Relaxed structures from a DFT study of Ca on Ga's site at the I2 stacking fault on (0001) in GaN (P63mc)

They can include metastable forms and reference structures, such as a clean host or a free molecule. Learned potentials proposed many of the starting structures, and made any amorphous part.

A guest at one site (CaGa119N120, charge -1), relaxed in r2SCAN:
240
Lattice="9.551 -5.5143 0 0 11.0286 0 -1.5918 -0.9191 25.9299" pbc="T T T"
N 4.777 -2.756 1.943
N 7.961 -2.758 1.942
N 0.001 0 1.943
N 3.184 0 1.943
N 6.368 0 1.942
N 1.593 2.757 1.943
N 4.775 2.757 1.941
N 7.959 2.757 1.943
N 0.001 5.515 1.943
N 3.184 5.514 1.942
N 6.368 5.514 1.943
N 1.592 8.273 1.942
Ga 6.369 -3.676 2.584
Ga 1.593 -0.918 2.586
Ga 4.776 -0.919 2.586
Ga 7.96 -0.919 2.583
Ga 0.001 1.838 2.586
Ga 3.184 1.838 2.586
Ga 6.367 1.838 2.583
Ga 1.593 4.595 2.586
Ga 4.776 4.594 2.583
Ga 7.96 4.596 2.586
Ga 0.001 7.353 2.584
Ga 3.184 7.353 2.583
N 6.37 -3.676 4.528
N 1.593 -0.919 4.532
N 4.777 -0.919 4.532
N 7.961 -0.92 4.528
N 0.001 1.838 4.532
N 3.184 1.838 4.531
N 6.366 1.838 4.528
N 1.593 4.596 4.532
N 4.775 4.594 4.528
N 7.959 4.595 4.532
N 0.002 7.354 4.528
N 3.184 7.354 4.528
Ga 4.777 -2.76 5.174
Ga 7.96 -2.757 5.178
Ga 0.001 0 5.179
Ga 3.185 0 5.179
Ga 6.371 0.001 5.174
Ga 1.593 2.757 5.179
Ga 4.776 2.757 5.179
Ga 7.959 2.754 5.173
Ga -0.001 5.517 5.174
Ga 3.187 5.517 5.174
Ga 6.365 5.515 5.173
Ga 1.593 8.272 5.178
N 4.78 -2.764 7.114
N 7.96 -2.757 7.122
N -0.002 -0.001 7.121
N 3.187 -0.001 7.121
N 6.376 0.001 7.114
N 7.957 2.75 7.114
N 1.593 2.761 7.121
N 4.776 2.757 7.122
N -0.004 5.521 7.114
N 3.189 5.521 7.114
N 6.36 5.515 7.114
N 1.593 8.272 7.122
Ga 6.371 -3.679 7.773
Ga 1.593 -0.918 7.774
Ga 4.788 -0.926 7.753
Ga 7.964 -0.919 7.773
Ga 0.002 1.838 7.774
Ga 3.183 1.838 7.774
Ga 6.366 1.835 7.773
Ga 1.593 4.609 7.753
Ga 4.772 4.595 7.773
Ga 7.948 4.588 7.753
Ga -0.001 7.356 7.773
Ga 3.186 7.356 7.773
N 6.377 -3.686 9.719
N 1.593 -0.914 9.715
N 4.81 -0.938 9.678
N 7.973 -0.922 9.719
N 0.006 1.836 9.715
N 3.18 1.836 9.715
N 6.36 1.829 9.719
N 1.593 4.634 9.678
N 4.764 4.593 9.719
N 7.927 4.576 9.678
N -0.003 7.365 9.719
N 3.189 7.365 9.719
Ga -0.036 -0.021 10.346
Ga 3.221 -0.021 10.346
Ga 1.593 2.799 10.346
Ga 4.79 -2.758 10.366
Ga 7.97 -2.763 10.369
Ga 6.376 -0.011 10.366
Ga 4.766 2.751 10.369
Ga 7.947 2.757 10.366
Ga 0.007 5.526 10.366
Ga 3.179 5.526 10.366
Ga 6.361 5.503 10.366
Ga 1.593 8.284 10.369
N -0.206 -0.119 12.23
N 3.391 -0.119 12.23
N 1.593 2.996 12.23
N 4.811 -2.787 12.316
N 7.968 -2.761 12.322
N 6.412 -0.015 12.316
N 7.925 2.727 12.316
N 4.768 2.753 12.322
N 6.325 5.499 12.316
N -0.008 5.56 12.316
N 3.193 5.56 12.316
N 1.593 8.281 12.322
Ga 7.923 -4.617 12.945
Ga 3.222 -1.859 12.945
Ga 4.813 0.897 12.945
Ga 0.001 3.719 12.945
Ga 3.184 3.719 12.945
Ga -0.037 9.17 12.945
Ga 6.378 -1.844 12.959
Ca 1.592 0.919 12.989
Ga 7.96 0.919 12.965
Ga 6.358 3.671 12.959
Ga 1.593 6.445 12.959
Ga 4.776 6.434 12.965
N 7.958 -4.592 14.92
N 3.183 -1.841 14.92
N 6.366 -1.837 14.922
N 4.778 0.922 14.92
N 7.96 0.919 14.926
N -0.003 3.677 14.92
N 3.188 3.677 14.92
N 6.37 3.678 14.922
N 1.592 6.431 14.922
N 4.776 6.434 14.926
N 0.002 9.187 14.92
N 1.592 0.919 15.219
Ga 6.368 -3.676 15.559
Ga 1.592 -0.932 15.611
Ga 4.77 -0.915 15.557
Ga 7.96 -0.919 15.559
Ga -0.011 1.845 15.611
Ga 3.195 1.845 15.611
Ga 6.368 1.839 15.559
Ga 1.592 4.589 15.557
Ga 4.776 4.595 15.559
Ga 7.965 4.599 15.557
Ga 0.001 7.353 15.559
Ga 3.184 7.353 15.559
N 6.364 -3.675 17.519
N 4.775 -0.918 17.521
N 7.957 -0.916 17.519
N 6.372 1.839 17.519
N 1.592 4.594 17.521
N 4.779 4.598 17.519
N 7.961 4.596 17.521
N 0 7.349 17.519
N 3.185 7.349 17.519
N 1.592 -0.951 17.569
N -0.027 1.855 17.569
N 3.212 1.855 17.569
Ga 1.592 0.919 18.12
Ga 7.949 -4.596 18.168
Ga 3.191 -1.847 18.168
Ga 6.367 -1.837 18.15
Ga 4.787 0.918 18.168
Ga 7.96 0.919 18.151
Ga -0.004 3.686 18.168
Ga 3.189 3.686 18.168
Ga 6.369 3.677 18.15
Ga 1.592 6.433 18.15
Ga 4.776 6.434 18.151
Ga -0.006 9.182 18.168
N 7.954 -4.599 20.122
N 3.191 -1.841 20.122
N 6.369 -1.839 20.11
N 1.592 0.919 20.1
N 4.782 0.916 20.122
N 7.96 0.919 20.11
N 0.001 3.684 20.122
N 3.184 3.684 20.122
N 6.367 3.676 20.11
N 1.592 6.435 20.11
N 4.776 6.434 20.11
N -0.006 9.187 20.122
Ga 6.366 -3.675 20.747
Ga 1.592 -0.916 20.736
Ga 7.958 -0.917 20.747
Ga 0.003 1.837 20.736
Ga 3.181 1.837 20.736
Ga 6.37 1.839 20.747
Ga 4.778 4.597 20.747
Ga 0 7.35 20.747
Ga 3.185 7.35 20.747
Ga 4.78 -0.921 20.75
Ga 1.592 4.6 20.75
Ga 7.956 4.593 20.75
N 6.367 -3.675 22.701
N 1.592 -0.919 22.695
N 4.777 -0.919 22.703
N 7.958 -0.918 22.701
N 0.001 1.838 22.695
N 3.184 1.838 22.695
N 6.369 1.839 22.701
N 1.592 4.597 22.703
N 4.778 4.596 22.701
N 7.959 4.595 22.703
N 0.001 7.351 22.701
N 3.184 7.351 22.701
Ga 7.961 -4.594 23.332
Ga 3.183 -1.838 23.332
Ga 6.368 -1.838 23.337
Ga 1.592 0.919 23.33
Ga 4.775 0.92 23.332
Ga 7.96 0.919 23.336
Ga 0 3.675 23.332
Ga 3.185 3.675 23.332
Ga 6.368 3.677 23.337
Ga 1.592 6.434 23.337
Ga 4.776 6.434 23.336
Ga 0.002 9.191 23.332
N 7.96 -4.595 25.285
N 3.184 -1.838 25.285
N 6.368 -1.838 25.288
N 1.592 0.919 25.283
N 4.776 0.92 25.285
N 7.96 0.919 25.287
N 0 3.676 25.285
N 3.185 3.676 25.285
N 6.368 3.677 25.288
N 1.593 6.434 25.288
N 4.776 6.434 25.287
N 0.001 9.191 25.285
Ga 3.184 -3.675 25.925
Ga 6.369 -3.676 25.924
Ga -1.591 -0.918 25.924
Ga 1.592 -0.918 25.924
Ga 4.776 -0.919 25.923
Ga 0.001 1.838 25.924
Ga 3.184 1.838 25.922
Ga 6.367 1.838 25.925
Ga -1.59 4.595 25.925
Ga 1.592 4.595 25.923
Ga 4.776 4.595 25.925
Ga 0.001 7.354 25.924

A guest at one site (CaGa119N120, charge -1), relaxed in r2SCAN:
240
Lattice="9.551 -5.5143 0 0 11.0286 0 -1.5918 -0.9191 25.9299" pbc="T T T"
N 4.775 -2.757 1.935
N 7.961 -2.758 1.942
N 0 0 1.943
N 3.182 -0.002 1.941
N 6.367 0 1.937
N 1.59 2.756 1.941
N 4.776 2.757 1.935
N 7.959 2.759 1.942
N 0 5.514 1.935
N 3.184 5.514 1.937
N 6.369 5.513 1.942
N 1.592 8.273 1.942
Ga 6.366 -3.675 2.582
Ga 1.589 -0.918 2.594
Ga 4.777 -0.921 2.584
Ga 7.96 -0.917 2.584
Ga 0 1.835 2.594
Ga 3.185 1.839 2.582
Ga 6.365 1.837 2.584
Ga 1.591 4.597 2.584
Ga 4.774 4.594 2.584
Ga 7.962 4.596 2.594
Ga 0 7.35 2.582
Ga 3.186 7.352 2.584
N 6.363 -3.674 4.521
N 1.589 -0.918 4.54
N 4.779 -0.922 4.525
N 7.96 -0.915 4.525
N 0 1.835 4.54
N 3.188 1.841 4.521
N 6.363 1.836 4.525
N 1.591 4.6 4.525
N 4.772 4.592 4.525
N 7.962 4.597 4.54
N 0 7.347 4.521
N 3.188 7.351 4.525
Ga 4.774 -2.757 5.183
Ga 7.952 -2.753 5.17
Ga 0 0 5.215
Ga 3.191 0.004 5.171
Ga 6.367 0 5.18
Ga 7.959 2.748 5.17
Ga 1.599 2.762 5.17
Ga 4.777 2.758 5.183
Ga 0 5.513 5.182
Ga 3.184 5.514 5.18
Ga 6.36 5.518 5.17
Ga 1.592 8.263 5.17
N 4.772 -2.755 7.127
N 7.939 -2.743 7.102
N 3.206 0.011 7.102
N 6.367 0 7.12
N 7.957 2.733 7.102
N 1.612 2.771 7.102
N 4.78 2.759 7.127
N 0 5.51 7.127
N 3.184 5.514 7.12
N 6.345 5.525 7.102
N 1.594 8.247 7.102
N 0 0 7.175
Ga 6.368 -3.676 7.772
Ga 1.638 -0.945 7.758
Ga 4.781 -0.918 7.779
Ga 7.956 -0.915 7.779
Ga 3.183 1.838 7.772
Ga 6.366 1.833 7.779
Ga 0 1.891 7.758
Ga 1.596 4.599 7.779
Ga 4.77 4.597 7.779
Ga 7.914 4.569 7.758
Ga 3.185 7.347 7.779
Ga 0 7.353 7.772
N 1.824 -1.053 9.635
N 0 2.107 9.635
N 7.727 4.461 9.635
N 6.375 -3.681 9.724
N 4.824 -0.931 9.726
N 7.945 -0.871 9.726
N 3.176 1.833 9.724
N 6.333 1.803 9.726
N 1.606 4.643 9.726
N 4.728 4.583 9.726
N 3.218 7.317 9.726
N 0 7.362 9.724
Ca 0 0 10.318
Ga 4.783 -2.762 10.359
Ga 7.955 -2.711 10.355
Ga 3.226 -0.019 10.355
Ga 6.367 0 10.379
Ga 7.922 2.73 10.355
Ga 1.596 2.803 10.355
Ga 4.768 2.753 10.359
Ga 0 5.523 10.359
Ga 3.184 5.514 10.379
Ga 6.325 5.495 10.355
Ga 1.63 8.245 10.355
N 4.773 -2.756 12.324
N 7.953 -2.756 12.327
N 3.188 0.005 12.327
N 6.367 0 12.339
N 1.598 2.758 12.327
N 4.778 2.759 12.324
N 7.962 2.751 12.327
N 0 5.511 12.324
N 3.184 5.514 12.339
N 6.364 5.519 12.327
N 1.59 8.266 12.327
N 0 0 12.561
Ga 7.958 -4.595 13.003
Ga 3.178 -1.835 12.956
Ga 6.365 -1.84 12.965
Ga 1.593 0.92 13.003
Ga 4.775 0.922 12.965
Ga 7.962 0.918 12.965
Ga 0 3.669 12.956
Ga 3.186 3.674 12.965
Ga 6.373 3.679 12.956
Ga 1.589 6.432 12.965
Ga 4.776 6.436 12.965
Ga 0 9.189 13.003
N 3.18 -1.836 14.922
N 6.361 -1.837 14.927
N 4.78 0.924 14.927
N 7.961 0.913 14.927
N 0 3.672 14.922
N 3.19 3.677 14.927
N 6.371 3.678 14.922
N 1.59 6.427 14.927
N 4.771 6.438 14.927
N 7.937 -4.583 14.969
N 1.614 0.932 14.969
N 0 9.165 14.969
Ga 6.354 -3.669 15.578
Ga 1.588 -0.917 15.566
Ga 4.771 -0.915 15.558
Ga 7.958 -0.925 15.558
Ga 0 1.834 15.566
Ga 3.196 1.845 15.578
Ga 6.373 1.839 15.558
Ga 1.593 4.589 15.558
Ga 4.78 4.599 15.558
Ga 7.963 4.597 15.566
Ga 0 7.337 15.578
Ga 3.178 7.354 15.558
N 6.36 -3.672 17.533
N 1.593 -0.92 17.526
N 4.774 -0.917 17.518
N 7.958 -0.922 17.518
N 0 1.839 17.526
N 3.191 1.842 17.533
N 6.37 1.838 17.518
N 1.593 4.593 17.518
N 4.777 4.597 17.518
N 7.958 4.594 17.526
N 0 7.344 17.533
N 3.181 7.352 17.518
Ga 7.957 -4.594 18.151
Ga 3.183 -1.838 18.153
Ga 6.365 -1.835 18.155
Ga 1.594 0.92 18.151
Ga 4.779 0.919 18.155
Ga 7.958 0.915 18.155
Ga 0 3.676 18.153
Ga 3.186 3.679 18.155
Ga 6.367 3.676 18.153
Ga 1.593 6.429 18.155
Ga 4.772 6.434 18.155
Ga 0 9.188 18.151
N 7.958 -4.595 20.108
N 3.185 -1.839 20.108
N 6.367 -1.837 20.109
N 1.592 0.919 20.108
N 4.777 0.918 20.109
N 7.958 0.918 20.109
N 0 3.677 20.108
N 3.184 3.677 20.109
N 6.366 3.675 20.108
N 1.593 6.432 20.109
N 4.774 6.432 20.109
N 0 9.189 20.108
Ga 6.367 -3.677 20.741
Ga 1.592 -0.919 20.741
Ga 4.775 -0.919 20.744
Ga 7.959 -0.92 20.745
Ga 0 1.838 20.741
Ga 3.184 1.838 20.742
Ga 6.368 1.838 20.744
Ga 1.592 4.595 20.744
Ga 4.776 4.595 20.744
Ga 7.959 4.595 20.741
Ga 0 7.352 20.741
Ga 3.183 7.352 20.745
N 6.367 -3.677 22.694
N 1.591 -0.919 22.693
N 4.775 -0.919 22.695
N 7.959 -0.919 22.696
N 0 1.837 22.693
N 3.184 1.838 22.694
N 6.368 1.838 22.695
N 1.592 4.595 22.695
N 4.776 4.595 22.695
N 7.959 4.595 22.694
N 0 7.352 22.694
N 3.184 7.352 22.696
Ga 7.959 -4.596 23.333
Ga 3.183 -1.838 23.333
Ga 6.367 -1.839 23.333
Ga 1.591 0.918 23.332
Ga 4.776 0.919 23.333
Ga 7.959 0.919 23.334
Ga 0 3.675 23.333
Ga 3.184 3.676 23.333
Ga 6.368 3.676 23.334
Ga 1.591 6.433 23.333
Ga 4.776 6.433 23.334
Ga 0 9.19 23.333
N 7.959 -4.596 25.282
N 3.183 -1.838 25.281
N 6.367 -1.839 25.281
N 1.591 0.918 25.281
N 4.776 0.919 25.281
N 7.959 0.92 25.282
N 0 3.675 25.281
N 3.184 3.676 25.281
N 6.368 3.676 25.282
N 1.591 6.433 25.281
N 4.776 6.433 25.282
N -0.001 9.191 25.281
Ga 3.183 -3.676 25.921
Ga 6.369 -3.677 25.926
Ga -1.592 -0.919 25.927
Ga 1.591 -0.92 25.925
Ga 4.775 -0.919 25.922
Ga -0.001 1.837 25.925
Ga 3.184 1.838 25.921
Ga 6.367 1.839 25.926
Ga -1.592 4.595 25.921
Ga 1.592 4.595 25.922
Ga 4.776 4.594 25.926
Ga 0 7.353 25.926

A guest at one site (CaGa119N120, charge -1), relaxed in r2SCAN:
240
Lattice="9.551 -5.5143 0 0 11.0286 0 -1.5918 -0.9191 25.9299" pbc="T T T"
Ga 4.776 -2.757 -0.001
Ga 7.96 -2.757 -0.002
Ga 0 0 0
Ga 0.001 5.514 -0.001
Ga 1.593 8.271 -0.002
N 7.96 -2.757 1.949
N 3.184 0 1.947
N 6.368 0 1.947
N 1.592 2.757 1.947
N 4.776 2.757 1.945
N 7.96 2.757 1.947
N 3.185 5.515 1.947
N 6.368 5.514 1.947
N 1.593 8.272 1.949
N 4.776 -2.757 1.95
N 0.001 0 1.95
N 0 5.514 1.95
Ga 6.368 -3.677 2.586
Ga 1.593 -0.919 2.587
Ga 4.776 -0.918 2.586
Ga 7.959 -0.919 2.587
Ga 0.001 1.838 2.587
Ga 3.185 1.838 2.585
Ga 6.368 1.838 2.585
Ga 1.593 4.595 2.586
Ga 4.776 4.595 2.585
Ga 7.959 4.595 2.586
Ga 0 7.353 2.586
Ga 3.184 7.352 2.587
N 6.368 -3.676 4.534
N 1.592 -0.919 4.536
N 4.776 -0.919 4.535
N 7.96 -0.919 4.536
N 0.001 1.838 4.536
N 3.184 1.838 4.534
N 6.368 1.838 4.534
N 1.593 4.595 4.535
N 4.776 4.595 4.534
N 7.959 4.595 4.535
N 0 7.353 4.534
N 3.184 7.353 4.536
Ga 4.777 -2.757 5.177
Ga 7.959 -2.758 5.177
Ga 0 0 5.178
Ga 3.184 0 5.177
Ga 6.368 0 5.178
Ga 1.593 2.757 5.177
Ga 4.776 2.757 5.177
Ga 7.96 2.756 5.177
Ga 0.001 5.515 5.177
Ga 3.184 5.515 5.178
Ga 6.367 5.515 5.177
Ga 1.591 8.272 5.177
N 4.778 -2.756 7.122
N 7.959 -2.76 7.122
N -0.002 -0.001 7.124
N 3.184 0 7.122
N 6.37 -0.001 7.124
N 1.593 2.757 7.122
N 4.776 2.757 7.122
N 7.96 2.755 7.122
N 0.002 5.516 7.122
N 3.184 5.516 7.124
N 6.366 5.516 7.122
N 1.59 8.272 7.122
Ga 6.368 -3.676 7.774
Ga 1.593 -0.919 7.769
Ga 4.776 -0.919 7.769
Ga 7.965 -0.922 7.766
Ga 0.001 1.838 7.769
Ga 3.184 1.838 7.77
Ga 6.368 1.838 7.769
Ga 1.592 4.595 7.769
Ga 4.776 4.595 7.769
Ga 7.955 4.592 7.766
Ga 0 7.352 7.774
Ga 3.184 7.358 7.766
N 6.368 -3.676 9.721
N 1.591 -0.917 9.711
N 4.777 -0.917 9.711
N 7.973 -0.926 9.706
N 0.002 1.836 9.711
N 3.184 1.838 9.712
N 6.367 1.836 9.711
N 1.595 4.595 9.711
N 4.774 4.595 9.711
N 7.947 4.588 9.706
N 0.001 7.352 9.721
N 3.184 7.367 9.706
Ga -0.012 -0.007 10.343
Ga 6.38 -0.007 10.343
Ga 3.184 5.529 10.343
Ga 4.776 -2.751 10.367
Ga 7.965 -2.761 10.367
Ga 3.184 0.001 10.363
Ga 1.594 2.756 10.363
Ga 4.775 2.756 10.363
Ga 7.954 2.754 10.367
Ga 0.006 5.511 10.367
Ga 6.362 5.511 10.367
Ga 1.592 8.278 10.367
N 7.97 -2.766 12.314
N 4.779 -2.744 12.314
N -0.033 -0.019 12.27
N 3.184 0.005 12.306
N 6.401 -0.019 12.27
N 7.95 2.748 12.314
N 1.597 2.755 12.306
N 4.772 2.755 12.306
N 0.013 5.51 12.314
N 6.355 5.51 12.314
N 3.184 5.553 12.27
N 1.59 8.285 12.314
Ga 1.556 0.898 12.939
Ga 4.812 0.898 12.939
Ga 3.184 3.718 12.939
Ga 7.952 -4.607 12.961
Ga 3.184 -1.824 12.968
Ga 6.382 -1.839 12.961
Ga 7.967 0.908 12.961
Ga 0.012 3.669 12.968
Ga 6.356 3.669 12.968
Ga 1.599 6.445 12.961
Ga 4.77 6.446 12.961
Ga -0.013 9.19 12.961
N 1.386 0.8 14.823
N 4.983 0.8 14.822
N 3.184 3.915 14.822
N 7.915 -4.612 14.911
N 6.405 -1.869 14.911
N 3.184 -1.825 14.921
N 8.005 0.902 14.911
N 0.012 3.669 14.921
N 6.356 3.67 14.921
N 1.585 6.481 14.911
N 4.784 6.481 14.911
N -0.037 9.16 14.911
Ga 1.55 -0.937 15.542
Ga 4.819 -0.937 15.542
Ga -0.037 1.81 15.542
Ga 6.405 1.81 15.542
Ga 1.598 4.641 15.542
Ga 4.771 4.641 15.542
Ga 6.368 -3.676 15.562
Ga 7.973 -0.927 15.555
Ca 3.184 1.838 15.58
Ga 7.947 4.588 15.555
Ga 0.001 7.352 15.562
Ga 3.184 7.367 15.555
N 6.368 -3.676 17.52
N 1.587 -0.919 17.514
N 4.782 -0.919 17.514
N 7.963 -0.921 17.516
N -0.002 1.833 17.514
N 6.371 1.833 17.514
N 1.595 4.6 17.514
N 4.773 4.6 17.514
N 7.957 4.593 17.516
N 0.001 7.352 17.52
N 3.184 7.356 17.516
N 3.184 1.838 17.806
Ga 3.184 -1.83 18.144
Ga 0.008 3.672 18.144
Ga 6.361 3.672 18.144
Ga 7.959 -4.596 18.151
Ga 6.369 -1.838 18.151
Ga 1.581 0.913 18.202
Ga 4.787 0.913 18.202
Ga 7.961 0.918 18.151
Ga 3.184 3.689 18.202
Ga 1.593 6.435 18.151
Ga 4.775 6.435 18.151
Ga -0.001 9.19 18.151
N 7.956 -4.597 20.111
N 3.184 -1.835 20.11
N 6.371 -1.841 20.111
N 7.964 0.918 20.111
N 0.003 3.675 20.11
N 6.366 3.675 20.11
N 1.592 6.438 20.111
N 4.777 6.438 20.111
N -0.003 9.188 20.111
N 1.565 0.903 20.161
N 4.803 0.903 20.16
N 3.184 3.708 20.16
Ga 6.368 -3.676 20.743
Ga 7.962 -0.92 20.741
Ga 3.184 1.838 20.713
Ga 7.958 4.594 20.741
Ga 0.001 7.352 20.743
Ga 3.184 7.355 20.741
Ga 1.588 -0.929 20.759
Ga 4.78 -0.929 20.759
Ga -0.01 1.839 20.759
Ga 6.378 1.839 20.759
Ga 1.586 4.604 20.759
Ga 4.782 4.604 20.759
N 6.368 -3.676 22.702
N 1.593 -0.926 22.714
N 4.776 -0.926 22.713
N 7.959 -0.918 22.701
N -0.005 1.842 22.714
N 3.184 1.838 22.693
N 6.374 1.842 22.714
N 1.586 4.599 22.713
N 4.782 4.599 22.714
N 7.961 4.596 22.701
N 0.001 7.352 22.702
N 3.184 7.351 22.701
Ga 7.958 -4.596 23.339
Ga 3.184 -1.842 23.342
Ga 6.37 -1.839 23.338
Ga 1.595 0.921 23.328
Ga 4.774 0.921 23.328
Ga 7.962 0.918 23.339
Ga -0.003 3.678 23.342
Ga 3.184 3.673 23.328
Ga 6.371 3.678 23.342
Ga 1.592 6.436 23.338
Ga 4.776 6.436 23.339
Ga -0.001 9.189 23.339
N 7.958 -4.596 25.293
N 3.184 -1.839 25.295
N 6.37 -1.839 25.293
N 1.592 0.919 25.287
N 4.776 0.919 25.287
N 7.961 0.918 25.293
N 0 3.677 25.295
N 3.184 3.676 25.287
N 6.369 3.677 25.295
N 1.593 6.435 25.293
N 4.776 6.435 25.293
N -0.001 9.19 25.293
Ga 1.592 -0.918 25.924
Ga 4.777 -0.918 25.924
Ga 0.001 1.837 25.924
Ga 3.184 1.838 25.922
Ga 6.367 1.837 25.924
Ga 1.594 4.595 25.924
Ga 4.775 4.595 25.924
